Relaxed structures from a DFT study of a C vacancy near the interface of SiO2 on 4H-SiC(11-20)

They can include metastable forms and reference structures, such as a clean host or a free molecule. Learned potentials proposed many of the starting structures, and made any amorphous part.

A periodic cell (C79H4O57Si106, charge -4), relaxed in r2SCAN:
246
Lattice="10.6618 0 0 0 10.0772 0 0.455 0.5969 26.1351" pbc="T T T"
Si 3.68 0.41 0.524
C 8.133 2.103 0.517
C 2.88 2.16 0.582
C 6.54 9.466 0.575
Si 8.211 0.186 0.68
Si 4.601 5.235 0.727
C 4.6 7.111 0.674
C 9.998 7.216 0.736
Si 6.393 7.613 0.676
Si 1.07 8.014 0.739
Si 1.07 2.585 0.771
Si 6.353 2.727 0.785
C 0.938 4.505 0.76
C 6.362 4.6 0.821
Si 9.95 5.36 0.797
Si 5.436 0.194 2
Si 9.075 2.693 2.133
C 0.177 1.977 2.24
Si 3.728 2.726 2.203
C 3.693 4.608 2.236
Si 1.903 5.245 2.232
C 7.284 7.092 2.24
Si 9.048 7.768 2.225
C 9.053 9.646 2.227
Si 0.259 10.081 2.204
C 5.498 2.083 2.279
C 9.057 4.595 2.271
Si 7.279 5.216 2.319
C 1.934 7.134 2.288
Si 3.694 7.749 2.253
C 3.674 9.595 2.254
Si 8.151 0.184 3.741
C 2.825 2.062 3.741
C 8.17 2.083 3.714
C 6.385 9.632 3.703
Si 2.824 0.152 3.752
Si 1.045 2.665 3.769
Si 6.386 2.69 3.786
C 1.044 4.569 3.788
C 6.372 4.58 3.821
Si 4.598 5.223 3.781
Si 9.936 5.213 3.8
C 4.617 7.11 3.776
C 9.933 7.113 3.78
Si 1.062 7.73 3.808
Si 6.384 7.76 3.755
C 1.053 9.606 3.848
Si 0.156 0.166 5.326
Si 5.498 0.159 5.257
C 0.157 2.062 5.32
C 5.491 2.057 5.307
Si 3.712 2.676 5.288
Si 9.046 2.686 5.282
C 3.711 4.569 5.314
C 9.041 4.576 5.328
Si 1.935 5.197 5.321
Si 7.265 5.215 5.332
C 1.944 7.088 5.342
C 7.27 7.107 5.306
Si 3.718 7.73 5.304
Si 9.044 7.734 5.307
C 3.718 9.617 5.312
C 9.04 9.622 5.301
Si 2.828 0.159 6.846
Si 8.15 0.159 6.834
C 2.82 2.055 6.833
C 8.152 2.056 6.828
Si 6.371 2.674 6.839
C 4.605 7.093 6.843
C 9.935 7.096 6.85
Si 6.381 7.723 6.838
C 6.375 9.608 6.827
Si 1.044 2.677 6.858
C 1.045 4.566 6.864
C 6.375 4.567 6.859
Si 4.598 5.198 6.852
Si 9.932 5.2 6.857
Si 1.052 7.719 6.863
C 1.046 9.608 6.871
C 5.483 2.046 8.363
C 0.153 2.052 8.402
Si 3.704 2.667 8.382
Si 9.038 2.67 8.379
C 3.709 4.559 8.389
C 9.041 4.561 8.387
Si 1.935 5.191 8.402
Si 7.263 5.193 8.392
C 1.94 7.088 8.398
C 7.271 7.087 8.374
Si 3.718 7.713 8.379
Si 9.046 7.714 8.384
C 3.709 9.601 8.39
C 9.04 9.602 8.378
Si 0.158 10.233 8.402
Si 5.487 10.229 8.372
C 2.814 2.043 9.91
C 8.145 2.041 9.909
Si 6.36 2.66 9.909
C 1.044 4.557 9.939
C 6.373 4.552 9.918
Si 4.595 5.179 9.937
Si 9.93 5.182 9.925
C 4.607 7.078 9.901
C 9.942 7.079 9.918
Si 1.053 7.712 9.935
Si 6.385 7.704 9.913
C 1.041 9.602 9.941
C 6.371 9.591 9.91
Si 2.822 10.232 9.941
Si 8.145 10.223 9.916
Si 1.043 2.665 9.959
C 5.476 2.039 11.405
C 7.299 7.053 11.43
Si 3.721 7.703 11.437
C 9.04 9.588 11.446
C 10.805 2.058 11.517
Si 3.691 2.642 11.489
Si 9.028 2.65 11.463
C 3.702 4.538 11.463
C 9.038 4.541 11.452
Si 1.94 5.182 11.485
Si 7.254 5.158 11.467
C 1.942 7.083 11.464
Si 9.062 7.702 11.456
C 3.701 9.588 11.481
Si 5.472 10.231 11.464
Si 10.815 10.241 11.485
C 4.66 7.003 12.889
Si 6.4 7.678 12.942
C 8.101 1.996 12.971
C 2.812 2.052 12.987
Si 6.303 2.593 13.027
C 6.362 4.51 12.998
C 1.066 4.595 13.044
Si 4.583 5.12 13.026
Si 9.938 5.184 12.974
C 9.957 7.075 13.005
Si 1.081 7.732 13.014
C 6.357 9.538 12.961
C 1.027 9.606 13.019
Si 8.1 10.177 12.978
Si 2.814 10.28 13.046
Si 1.106 2.687 13.09
C 5.435 1.885 14.38
Si 8.958 2.669 14.44
Si 3.859 7.649 14.38
C 9.006 4.554 14.489
Si 7.212 5.181 14.522
C 7.254 7.061 14.509
C 2.064 7.183 14.531
Si 9.007 7.644 14.523
C 3.755 9.474 14.501
C 9.004 9.502 14.47
Si 5.494 10.224 14.53
Si 10.713 10.186 14.509
C 10.722 2.005 14.585
C 3.686 4.566 14.608
Si 1.978 5.299 14.574
Si 3.817 2.562 14.883
H 8.495 9.89 15.36
H 2.719 1.768 15.477
O 4.768 7.201 15.709
O 0.941 5.031 15.814
O 6.228 9.405 15.808
O 6.334 4.789 15.852
Si 9.997 5.267 15.903
O 9.686 6.879 15.864
Si 6.291 7.782 15.933
O 3.118 9.381 15.86
O 0.595 9.456 15.872
O 8.465 2.283 15.989
O 0.35 2.394 16.002
Si 1.802 8.375 15.953
Si 4.734 4.524 16.165
O 4.375 3.007 16.516
Si 9.703 2.769 16.934
O 9.604 4.388 17.23
O 6.908 7.43 17.412
O 1.627 7.584 17.359
O 4.361 5.283 17.584
O 9.732 2.046 18.356
Si 1.648 7.87 18.936
Si 7.08 8.114 18.868
Si 4.488 4.559 19.01
O 8.502 8.906 18.951
O 5.782 9.049 19.094
O 3.162 8.307 19.248
O 3.797 3.133 19.288
O 0.501 8.962 19.29
O 6.056 4.382 19.362
O 3.922 0.598 19.631
Si 9.304 2.132 19.902
O 1.372 6.566 19.869
Si 4.371 9.162 19.859
Si 9.725 9.226 19.979
O 7.757 2.532 20.067
O 3.784 5.548 20.072
O 7.102 7.097 20.114
Si 3.311 1.935 20.219
O 1.695 2.006 20.254
O 9.585 0.669 20.488
Si 6.854 3.744 20.608
O 10.151 3.208 20.756
Si 2.416 5.816 20.869
Si 0.988 3.008 21.315
O 7.699 4.922 21.303
O 9.647 8.366 21.334
O 1.713 4.456 21.377
O 4.539 8.715 21.407
Si 7.058 6.38 21.558
O 5.851 3.259 21.745
O 3.695 1.966 21.793
O 5.538 6.383 22.122
O 2.893 6.742 22.116
Si 4.339 7.446 22.41
Si 4.999 2.278 22.68
O 7.953 7.06 22.7
O 1.041 2.318 22.779
Si 8.901 8.357 22.771
O 5.856 0.959 22.984
O 7.99 9.658 23.01
Si 7.185 0.682 23.884
O 8.046 2.058 23.912
O 4.422 7.95 23.924
O 9.993 8.175 23.925
O 4.57 2.986 24.046
O 10.073 3.727 24.073
Si 0.899 3.107 24.19
O 2.245 4.035 24.329
O 7.631 4.57 24.427
Si 8.659 3.296 24.773
Si 3.664 3.747 25.148
Si 10.29 8.897 25.348
O 6.554 10.331 25.316
Si 3.958 8.346 25.432
O 4.35 5.182 25.506
Si 7.801 5.783 25.526
O 7.476 7.395 25.459
O 1.092 9.527 25.45
O 3.76 9.972 25.494
O 9.305 10.2 25.45
O 0.849 2.364 25.619
H 6.053 2.903 25.74
O 9.408 5.615 25.692
O 2.545 7.679 25.824
H 1.903 5.531 26.031

A periodic cell (C79H4O57Si106, charge +2), relaxed in HSE06:
246
Lattice="10.6618 0 0 0 10.0772 0 0.455 0.5969 26.1351" pbc="T T T"
C 8.154 2.099 0.528
C 2.831 2.064 0.616
C 4.572 7.101 0.589
C 6.474 9.547 0.624
Si 2.837 0.194 0.701
Si 8.207 0.191 0.716
Si 4.592 5.195 0.701
Si 1.039 2.614 0.75
Si 6.373 2.735 0.761
C 0.973 4.515 0.778
C 6.383 4.648 0.795
C 10.008 7.201 0.783
Si 6.357 7.683 0.763
Si 1.082 7.772 0.839
Si 9.979 5.306 0.865
O 1.167 9.553 1.005
Si 5.496 0.183 2.182
Si 3.721 2.692 2.208
Si 9.046 2.709 2.162
C 3.713 4.586 2.23
Si 3.73 7.729 2.238
C 3.712 9.631 2.205
C 9.082 9.657 2.25
Si 0.165 0.186 2.345
C 0.163 2.037 2.256
C 5.493 2.072 2.25
C 9.048 4.604 2.296
Si 1.934 5.191 2.277
Si 7.274 5.234 2.338
C 1.954 7.101 2.291
C 7.28 7.121 2.271
Si 9.052 7.775 2.317
C 2.828 2.075 3.747
C 8.159 2.092 3.727
C 6.388 9.632 3.729
Si 2.841 0.185 3.788
Si 8.16 0.207 3.793
Si 1.052 2.697 3.81
Si 6.377 2.695 3.8
C 1.049 4.583 3.806
C 6.37 4.584 3.816
Si 4.598 5.213 3.795
Si 9.937 5.213 3.841
C 4.614 7.114 3.76
C 9.941 7.116 3.809
Si 1.059 7.727 3.84
Si 6.383 7.748 3.809
C 1.065 9.617 3.809
Si 5.494 0.184 5.31
C 0.155 2.074 5.323
C 5.489 2.073 5.317
Si 3.714 2.698 5.315
Si 9.041 2.703 5.315
C 3.712 4.586 5.316
C 9.039 4.589 5.341
C 1.946 7.106 5.34
C 7.27 7.116 5.322
Si 3.718 7.735 5.323
C 3.721 9.624 5.302
C 9.041 9.634 5.314
Si 0.157 0.184 5.354
Si 1.94 5.212 5.354
Si 7.264 5.219 5.357
Si 9.043 7.744 5.351
C 2.818 2.073 6.834
C 8.148 2.076 6.84
C 4.606 7.111 6.839
C 6.375 9.627 6.837
Si 2.823 0.181 6.859
Si 8.148 0.184 6.865
Si 1.042 2.699 6.88
Si 6.372 2.698 6.872
C 1.045 4.586 6.87
C 6.374 4.586 6.869
Si 4.601 5.217 6.869
Si 9.933 5.219 6.884
C 9.936 7.115 6.862
Si 1.049 7.737 6.883
Si 6.378 7.739 6.868
C 1.047 9.625 6.863
C 0.146 2.076 8.404
C 5.478 2.073 8.393
Si 3.702 2.696 8.389
Si 9.033 2.7 8.4
C 3.709 4.584 8.389
C 9.04 4.588 8.396
Si 1.936 5.217 8.417
Si 7.266 5.219 8.412
C 1.939 7.112 8.397
C 7.27 7.113 8.385
Si 3.713 7.735 8.387
Si 9.043 7.74 8.407
C 3.706 9.623 8.38
C 9.035 9.628 8.386
Si 0.148 10.26 8.411
Si 5.479 10.258 8.392
C 2.803 2.067 9.901
C 8.136 2.075 9.924
Si 6.361 2.697 9.948
C 1.046 4.586 9.942
C 6.376 4.585 9.935
Si 4.602 5.214 9.936
Si 9.934 5.219 9.936
C 4.609 7.107 9.897
C 9.94 7.113 9.923
Si 1.048 7.74 9.94
Si 6.382 7.738 9.925
C 1.031 9.631 9.934
C 6.363 9.627 9.918
Si 2.807 10.253 9.928
Si 8.139 10.258 9.93
Si 1.031 2.7 9.961
Si 3.683 2.69 11.44
C 7.296 7.114 11.44
Si 3.718 7.723 11.431
C 5.458 2.076 11.479
C 10.786 2.09 11.509
Si 9.017 2.701 11.47
C 3.71 4.572 11.458
C 9.048 4.588 11.456
Si 1.945 5.22 11.483
Si 7.272 5.217 11.473
C 1.944 7.113 11.456
Si 9.064 7.745 11.467
C 3.692 9.612 11.453
C 9.021 9.631 11.454
Si 5.455 10.262 11.46
Si 10.795 10.269 11.481
C 2.745 2.044 12.907
C 4.663 7.045 12.89
C 8.097 2.057 12.994
Si 6.342 2.696 13.041
C 1.091 4.631 13.046
C 6.39 4.579 13.017
Si 4.61 5.168 13.007
Si 9.961 5.241 12.975
C 9.966 7.123 13.001
Si 6.395 7.75 12.952
Si 1.083 7.754 13.01
C 1.01 9.63 13.006
C 6.316 9.64 12.984
Si 2.775 10.243 12.99
Si 8.094 10.237 12.989
Si 1.029 2.734 13.066
Si 3.578 2.604 14.432
Si 8.989 2.741 14.445
Si 3.864 7.694 14.384
C 9.044 4.621 14.478
Si 7.293 5.31 14.499
C 2.085 7.217 14.52
C 7.27 7.169 14.494
Si 9.03 7.712 14.527
C 3.723 9.535 14.481
C 8.996 9.567 14.464
Si 10.704 10.23 14.509
C 10.734 2.05 14.592
C 5.366 2.054 14.565
C 3.732 4.508 14.581
Si 2.002 5.338 14.594
Si 5.452 10.234 14.576
H 8.502 9.946 15.367
H 2.88 2.091 15.627
O 4.757 7.271 15.716
O 0.97 5.073 15.818
O 9.705 6.933 15.849
O 3.066 9.487 15.787
O 6.205 9.472 15.823
O 5.478 2.705 15.859
O 6.431 5.022 15.856
Si 10.027 5.326 15.912
Si 1.791 8.42 15.943
O 0.569 9.476 15.855
O 8.472 2.35 15.967
O 0.351 2.446 15.978
Si 4.99 4.291 15.982
Si 6.288 7.827 15.95
Si 9.706 2.821 16.936
O 9.621 4.436 17.216
O 1.659 7.618 17.328
O 4.34 4.604 17.42
O 6.901 7.486 17.416
O 9.715 2.086 18.344
Si 1.686 7.763 18.924
Si 7.091 8.124 18.89
Si 4.508 4.251 18.972
O 8.544 8.844 18.984
O 5.791 9.069 19.123
O 3.261 7.975 19.249
O 4.035 2.751 19.256
O 0.582 8.882 19.339
O 6.062 4.338 19.382
O 3.592 10.387 19.612
O 1.329 6.436 19.794
Si 4.344 9.007 19.83
Si 9.299 2.098 19.893
O 3.651 5.231 19.907
Si 9.79 9.187 19.968
O 7.748 2.459 20.106
O 7.073 7.078 20.12
Si 3.277 1.732 20.213
O 1.703 2.055 20.232
O 9.64 0.634 20.443
Si 6.852 3.683 20.622
O 10.12 3.159 20.791
Si 2.381 5.692 20.777
Si 0.962 2.985 21.313
O 7.676 4.872 21.328
O 9.686 8.377 21.373
O 4.562 8.656 21.401
O 1.652 4.431 21.466
Si 7.036 6.33 21.536
O 3.714 1.761 21.776
O 5.836 3.196 21.765
O 2.921 6.642 21.989
O 5.53 6.319 22.146
Si 4.318 7.373 22.34
Si 4.987 2.179 22.641
O 7.914 7.031 22.705
Si 8.898 8.295 22.745
O 1.043 2.263 22.786
O 5.878 0.891 23.008
O 8.017 9.569 23.201
Si 7.171 0.655 23.917
O 4.331 7.923 23.882
O 8.089 1.987 23.981
O 4.54 2.854 24.041
O 9.941 8.019 23.985
O 10.095 3.72 24.108
Si 0.905 3.064 24.164
O 2.236 3.988 24.389
O 7.684 4.554 24.459
Si 8.695 3.255 24.763
Si 3.664 3.63 25.12
Si 3.927 8.412 25.338
O 6.505 10.423 25.401
O 4.342 5.056 25.546
Si 7.89 5.751 25.53
Si 9.501 8.375 25.471
O 3.771 10.049 25.526
O 0.841 2.332 25.63
O 7.852 7.569 25.607
O 2.364 7.975 25.642
O 9.329 9.983 25.61
H 6.063 2.912 25.719
O 9.487 5.649 25.702
H 1.91 5.515 26.019

A periodic cell (C79H4O57Si106, charge +1, net moment 1 μB), relaxed in HSE06:
246
Lattice="10.6618 0 0 0 10.0772 0 0.455 0.5969 26.1351" pbc="T T T"
C 8.134 2.111 0.543
C 2.824 2.059 0.626
C 4.549 7.092 0.643
C 6.505 9.508 0.591
Si 2.843 0.184 0.716
Si 8.22 0.206 0.695
Si 4.587 5.186 0.727
Si 6.364 7.616 0.666
Si 1.03 2.622 0.763
Si 6.355 2.724 0.784
C 0.945 4.522 0.778
C 6.353 4.597 0.833
Si 9.939 5.343 0.823
C 10.042 7.234 0.775
Si 1.118 7.754 0.866
O 1.203 9.56 1.051
Si 5.516 0.15 2.168
Si 3.719 2.678 2.217
Si 9.037 2.72 2.155
C 3.694 4.569 2.248
C 7.279 7.105 2.232
C 3.726 9.62 2.216
C 9.084 9.656 2.239
C 0.156 2.036 2.267
C 5.485 2.04 2.267
C 9.047 4.61 2.292
Si 1.919 5.187 2.28
Si 7.266 5.219 2.327
C 1.97 7.094 2.33
Si 3.735 7.715 2.252
Si 9.046 7.769 2.264
Si 0.167 0.183 2.353
C 8.158 2.087 3.73
C 6.397 9.616 3.73
Si 2.845 0.175 3.787
Si 8.165 0.199 3.78
C 2.82 2.065 3.757
Si 1.045 2.693 3.812
Si 6.374 2.684 3.798
C 1.039 4.578 3.815
C 6.366 4.573 3.824
Si 4.595 5.203 3.796
Si 9.927 5.215 3.828
C 4.622 7.103 3.774
C 9.932 7.118 3.795
Si 1.051 7.721 3.844
Si 6.395 7.73 3.779
C 1.065 9.613 3.821
Si 5.498 0.171 5.301
C 0.151 2.068 5.331
C 5.487 2.062 5.323
Si 3.711 2.689 5.314
Si 9.037 2.699 5.309
C 3.708 4.577 5.325
C 9.037 4.584 5.342
C 1.944 7.1 5.35
C 7.271 7.107 5.316
Si 3.721 7.725 5.321
Si 9.042 7.737 5.335
C 3.723 9.614 5.308
C 9.041 9.629 5.314
Si 0.156 0.177 5.354
Si 1.935 5.206 5.351
Si 7.26 5.211 5.351
C 2.815 2.066 6.84
C 8.146 2.07 6.843
C 4.605 7.103 6.845
C 6.375 9.619 6.838
Si 2.823 0.173 6.856
Si 8.148 0.177 6.857
Si 1.039 2.693 6.878
Si 6.37 2.691 6.868
C 1.042 4.58 6.875
C 6.372 4.579 6.873
Si 4.599 5.209 6.868
Si 9.929 5.214 6.876
C 9.934 7.11 6.86
Si 1.048 7.73 6.881
Si 6.379 7.731 6.856
C 1.046 9.619 6.869
C 5.476 2.067 8.396
C 10.805 2.07 8.409
Si 3.699 2.689 8.386
Si 9.03 2.695 8.396
C 3.707 4.578 8.394
C 9.038 4.582 8.397
Si 1.934 5.211 8.414
Si 7.263 5.213 8.408
C 1.938 7.106 8.402
C 7.269 7.107 8.383
Si 3.713 7.728 8.384
Si 9.042 7.734 8.399
C 3.705 9.616 8.383
C 9.033 9.623 8.386
Si 5.479 10.25 8.387
Si 0.147 10.254 8.408
C 2.801 2.062 9.904
C 8.133 2.069 9.925
Si 6.359 2.692 9.945
C 1.043 4.581 9.945
C 6.374 4.58 9.937
Si 4.6 5.208 9.934
Si 9.931 5.214 9.931
C 4.607 7.101 9.9
C 9.938 7.108 9.923
Si 1.047 7.734 9.939
Si 6.381 7.732 9.92
C 1.029 9.625 9.938
C 6.362 9.621 9.919
Si 2.806 10.247 9.925
Si 8.137 10.252 9.925
Si 1.028 2.694 9.959
Si 3.68 2.685 11.438
C 7.293 7.109 11.441
Si 3.716 7.718 11.43
C 5.456 2.071 11.48
C 10.783 2.085 11.512
Si 9.014 2.696 11.468
C 3.708 4.567 11.46
C 9.045 4.583 11.456
Si 1.942 5.215 11.482
Si 7.269 5.212 11.47
C 1.942 7.108 11.46
Si 9.062 7.74 11.463
C 3.691 9.607 11.456
C 9.019 9.627 11.454
Si 5.454 10.257 11.457
Si 10.793 10.264 11.479
C 2.742 2.039 12.909
C 4.661 7.04 12.893
C 8.094 2.052 12.994
Si 6.339 2.692 13.04
C 1.089 4.627 13.048
C 6.387 4.575 13.018
Si 4.607 5.164 13.005
Si 9.959 5.236 12.972
C 9.964 7.118 13.001
Si 1.081 7.75 13.011
Si 6.393 7.745 12.951
C 1.007 9.626 13.008
C 6.314 9.636 12.985
Si 2.773 10.238 12.989
Si 8.092 10.232 12.987
Si 1.025 2.729 13.065
Si 3.576 2.601 14.432
Si 8.985 2.738 14.443
Si 3.862 7.69 14.386
C 9.042 4.617 14.477
Si 7.29 5.306 14.498
C 2.082 7.213 14.525
C 7.268 7.166 14.495
Si 9.028 7.707 14.525
C 3.72 9.531 14.483
C 8.994 9.563 14.464
Si 10.702 10.225 14.508
C 5.363 2.05 14.564
C 10.73 2.046 14.594
C 3.729 4.504 14.582
Si 2 5.334 14.594
Si 5.449 10.23 14.573
H 8.5 9.94 15.366
H 2.88 2.089 15.628
O 4.756 7.27 15.719
O 0.967 5.067 15.818
O 9.704 6.929 15.847
O 3.063 9.483 15.789
O 6.203 9.471 15.822
O 5.475 2.7 15.86
O 6.428 5.017 15.856
Si 10.024 5.322 15.909
O 0.567 9.473 15.856
O 8.466 2.348 15.966
O 0.344 2.442 15.981
Si 4.986 4.287 15.985
Si 6.287 7.827 15.954
Si 1.788 8.416 15.95
Si 9.698 2.819 16.939
O 9.615 4.436 17.213
O 1.65 7.622 17.339
O 4.334 4.602 17.418
O 6.902 7.49 17.416
O 9.7 2.09 18.346
Si 1.668 7.774 18.939
Si 7.084 8.122 18.9
Si 4.497 4.263 18.978
O 8.527 8.86 18.991
O 5.777 9.057 19.126
O 3.978 2.783 19.271
O 3.238 8.009 19.26
O 0.554 8.882 19.345
O 6.056 4.32 19.368
O 3.621 10.413 19.625
O 1.327 6.443 19.806
Si 9.292 2.108 19.902
O 3.662 5.275 19.896
Si 4.338 9.016 19.851
Si 9.767 9.191 19.993
O 7.74 2.462 20.114
O 7.07 7.064 20.112
Si 3.261 1.742 20.238
O 1.679 2.025 20.259
O 9.637 0.647 20.448
Si 6.84 3.686 20.627
O 10.118 3.179 20.781
Si 2.39 5.702 20.784
Si 0.952 2.987 21.326
O 7.67 4.873 21.321
O 1.675 4.421 21.446
O 9.655 8.389 21.388
O 4.552 8.659 21.416
Si 7.043 6.337 21.546
O 3.696 1.778 21.796
O 5.806 3.21 21.754
O 2.925 6.644 22
O 5.531 6.324 22.139
Si 4.324 7.376 22.365
Si 4.978 2.194 22.657
O 7.925 7.036 22.695
O 1.01 2.284 22.802
Si 8.882 8.314 22.787
O 5.873 0.91 23.006
O 8.009 9.608 23.172
Si 7.173 0.678 23.919
O 4.336 7.919 23.9
O 8.067 2.026 23.973
O 4.531 2.873 24.048
O 9.96 8.069 23.97
O 10.075 3.745 24.134
Si 0.879 3.083 24.189
O 2.227 3.99 24.394
O 7.63 4.558 24.468
Si 8.658 3.292 24.783
Si 3.653 3.638 25.138
Si 10.332 8.845 25.321
Si 3.953 8.378 25.379
O 6.506 10.441 25.393
Si 7.793 5.79 25.53
O 7.456 7.404 25.48
O 3.758 10.018 25.545
O 9.432 10.185 25.549
O 0.833 2.341 25.643
O 4.324 5.061 25.564
O 9.399 5.671 25.721
O 2.42 7.88 25.698
H 6.041 2.879 25.751
H 1.908 5.514 26.031

A periodic cell (C79H4O57Si106), relaxed in HSE06:
246
Lattice="10.6618 0 0 0 10.0772 0 0.455 0.5969 26.1351" pbc="T T T"
C 8.159 2.099 0.535
Si 1.256 7.799 0.527
C 2.855 2.082 0.632
C 6.532 9.51 0.599
Si 2.865 0.202 0.735
Si 8.263 0.181 0.676
Si 4.613 5.196 0.744
C 4.58 7.083 0.672
Si 6.376 7.616 0.669
Si 1.059 2.636 0.777
Si 6.382 2.72 0.788
C 0.97 4.531 0.777
C 6.376 4.591 0.842
Si 9.965 5.356 0.824
C 10.099 7.207 0.759
O 1.273 9.673 1.102
Si 9.066 2.723 2.149
Si 5.544 0.151 2.172
Si 3.744 2.692 2.218
C 7.321 7.112 2.228
Si 9.116 7.761 2.234
C 3.766 9.632 2.233
C 9.132 9.656 2.229
Si 0.223 0.19 2.337
C 5.51 2.043 2.272
C 0.18 2.052 2.278
C 3.715 4.577 2.258
C 9.072 4.61 2.295
Si 1.943 5.235 2.265
Si 7.296 5.227 2.325
C 1.973 7.129 2.262
Si 3.739 7.718 2.255
C 8.184 2.088 3.728
C 6.433 9.62 3.733
Si 2.873 0.179 3.785
Si 8.203 0.197 3.762
C 2.845 2.073 3.761
Si 1.071 2.709 3.807
Si 6.401 2.689 3.793
C 1.067 4.594 3.809
C 6.391 4.58 3.826
Si 4.619 5.214 3.793
Si 9.955 5.225 3.821
C 4.651 7.112 3.78
C 9.96 7.123 3.794
Si 1.083 7.728 3.784
Si 6.427 7.734 3.767
C 1.093 9.624 3.83
Si 0.186 0.182 5.345
Si 5.526 0.176 5.292
C 0.176 2.077 5.332
C 5.511 2.068 5.323
Si 3.734 2.697 5.308
Si 9.062 2.704 5.3
C 3.731 4.585 5.327
C 9.061 4.59 5.341
Si 1.959 5.221 5.338
Si 7.285 5.218 5.346
C 1.967 7.113 5.332
C 7.297 7.114 5.316
Si 3.745 7.732 5.313
Si 9.071 7.742 5.321
C 3.751 9.622 5.313
C 9.069 9.635 5.312
Si 2.847 0.179 6.849
Si 8.172 0.183 6.846
C 2.837 2.073 6.84
C 8.168 2.076 6.841
C 4.627 7.111 6.847
Si 6.401 7.736 6.847
C 6.399 9.625 6.839
Si 1.06 2.702 6.87
Si 6.392 2.697 6.861
C 1.065 4.589 6.871
C 6.393 4.586 6.873
Si 4.62 5.217 6.861
Si 9.951 5.221 6.868
C 9.957 7.117 6.858
Si 1.072 7.737 6.862
C 1.069 9.627 6.871
C 0.163 2.077 8.407
C 5.496 2.073 8.395
Si 3.718 2.696 8.38
Si 9.05 2.701 8.388
C 3.726 4.585 8.393
C 9.058 4.589 8.396
Si 1.953 5.219 8.405
Si 7.283 5.219 8.402
C 1.957 7.114 8.397
C 7.289 7.114 8.384
Si 3.733 7.735 8.377
Si 9.063 7.74 8.39
C 3.725 9.623 8.384
C 9.054 9.629 8.385
Si 0.168 10.26 8.4
Si 5.5 10.256 8.38
C 2.818 2.068 9.902
C 8.15 2.076 9.924
Si 6.376 2.698 9.939
C 1.06 4.588 9.942
C 6.391 4.586 9.937
Si 4.616 5.214 9.928
Si 9.948 5.22 9.926
C 4.624 7.107 9.9
C 9.955 7.115 9.923
Si 1.064 7.74 9.93
Si 6.398 7.738 9.915
C 1.046 9.632 9.937
C 6.379 9.627 9.919
Si 2.824 10.253 9.918
Si 8.155 10.258 9.918
Si 1.045 2.701 9.952
Si 3.694 2.691 11.432
C 7.307 7.115 11.443
Si 3.73 7.723 11.423
C 5.47 2.077 11.479
C 10.798 2.092 11.511
Si 9.028 2.702 11.463
C 3.722 4.573 11.459
C 9.06 4.59 11.456
Si 1.955 5.221 11.477
Si 7.284 5.218 11.468
C 1.955 7.115 11.458
Si 9.077 7.746 11.459
C 3.705 9.613 11.454
C 9.034 9.633 11.453
Si 5.469 10.262 11.451
Si 10.808 10.27 11.473
C 2.753 2.045 12.905
C 4.672 7.046 12.89
C 8.107 2.058 12.994
Si 6.352 2.697 13.036
C 1.1 4.633 13.046
C 6.399 4.581 13.019
Si 4.619 5.169 13.002
Si 9.968 5.242 12.97
C 9.972 7.124 13.003
Si 6.405 7.75 12.95
Si 1.091 7.755 13.006
C 1.018 9.632 13.006
C 6.327 9.64 12.983
Si 2.784 10.244 12.983
Si 8.105 10.238 12.982
Si 1.037 2.735 13.062
Si 3.587 2.606 14.425
Si 8.996 2.743 14.443
Si 3.865 7.696 14.376
C 9.049 4.623 14.477
Si 7.294 5.311 14.502
C 2.088 7.22 14.523
C 7.272 7.171 14.503
Si 9.034 7.712 14.526
C 3.728 9.537 14.477
C 9.004 9.568 14.463
Si 10.713 10.231 14.504
C 5.374 2.054 14.561
C 10.741 2.052 14.594
C 3.738 4.508 14.578
Si 2.008 5.339 14.59
Si 5.459 10.234 14.568
H 8.509 9.947 15.364
H 2.892 2.095 15.623
O 4.75 7.272 15.71
O 0.976 5.073 15.815
O 9.71 6.933 15.849
O 3.071 9.491 15.784
O 6.204 9.474 15.821
O 5.482 2.702 15.858
O 6.428 5.02 15.859
Si 10.032 5.326 15.908
O 0.576 9.482 15.853
O 0.352 2.444 15.985
O 8.476 2.353 15.966
Si 4.986 4.287 15.987
Si 6.277 7.829 15.957
Si 1.797 8.424 15.95
Si 9.706 2.821 16.944
O 9.625 4.439 17.212
O 1.654 7.637 17.34
O 4.308 4.586 17.41
O 6.839 7.484 17.434
O 9.701 2.097 18.353
Si 1.605 7.761 18.944
Si 6.989 8.092 18.931
Si 4.447 4.256 18.978
O 8.436 8.818 19.022
O 5.693 9.034 19.173
O 3.903 2.786 19.282
O 3.154 8.014 19.329
O 0.463 8.843 19.329
O 6.008 4.304 19.354
O 3.592 10.413 19.665
O 1.261 6.402 19.764
Si 9.26 2.094 19.904
O 3.618 5.286 19.881
Si 4.267 9.002 19.93
Si 9.688 9.154 20.007
O 7.714 2.483 20.081
O 6.926 7.017 20.119
Si 3.215 1.74 20.27
O 1.627 1.988 20.277
O 9.567 0.619 20.429
Si 6.795 3.681 20.619
O 10.076 3.144 20.815
Si 2.328 5.688 20.764
O 7.571 4.882 21.349
Si 0.915 2.957 21.35
O 1.636 4.393 21.416
O 9.583 8.353 21.395
O 4.461 8.649 21.497
Si 6.899 6.329 21.577
O 5.756 3.171 21.716
O 3.649 1.785 21.826
O 2.808 6.638 21.986
O 5.396 6.312 22.196
Si 4.183 7.365 22.452
Si 4.946 2.19 22.674
O 7.772 7.077 22.686
O 1.01 2.273 22.823
Si 8.789 8.304 22.794
O 5.846 0.917 23.028
O 7.979 9.645 23.14
Si 7.163 0.701 23.928
O 8.064 2.047 23.957
O 4.088 7.847 23.995
O 9.815 7.993 23.977
O 4.546 2.911 24.051
O 10.085 3.743 24.119
Si 0.89 3.085 24.206
O 2.241 3.993 24.389
O 7.64 4.567 24.464
Si 8.67 3.301 24.783
O 1.201 9.058 25.135
Si 3.667 3.658 25.156
Si 10.299 8.75 25.304
O 6.535 10.469 25.408
Si 7.811 5.786 25.543
O 7.468 7.395 25.486
Si 3.798 8.342 25.523
O 9.453 10.137 25.535
O 4.337 5.082 25.576
O 3.809 10.028 25.578
O 0.84 2.367 25.664
O 9.413 5.63 25.736
H 6.059 2.888 25.756
H 1.924 5.522 26.022
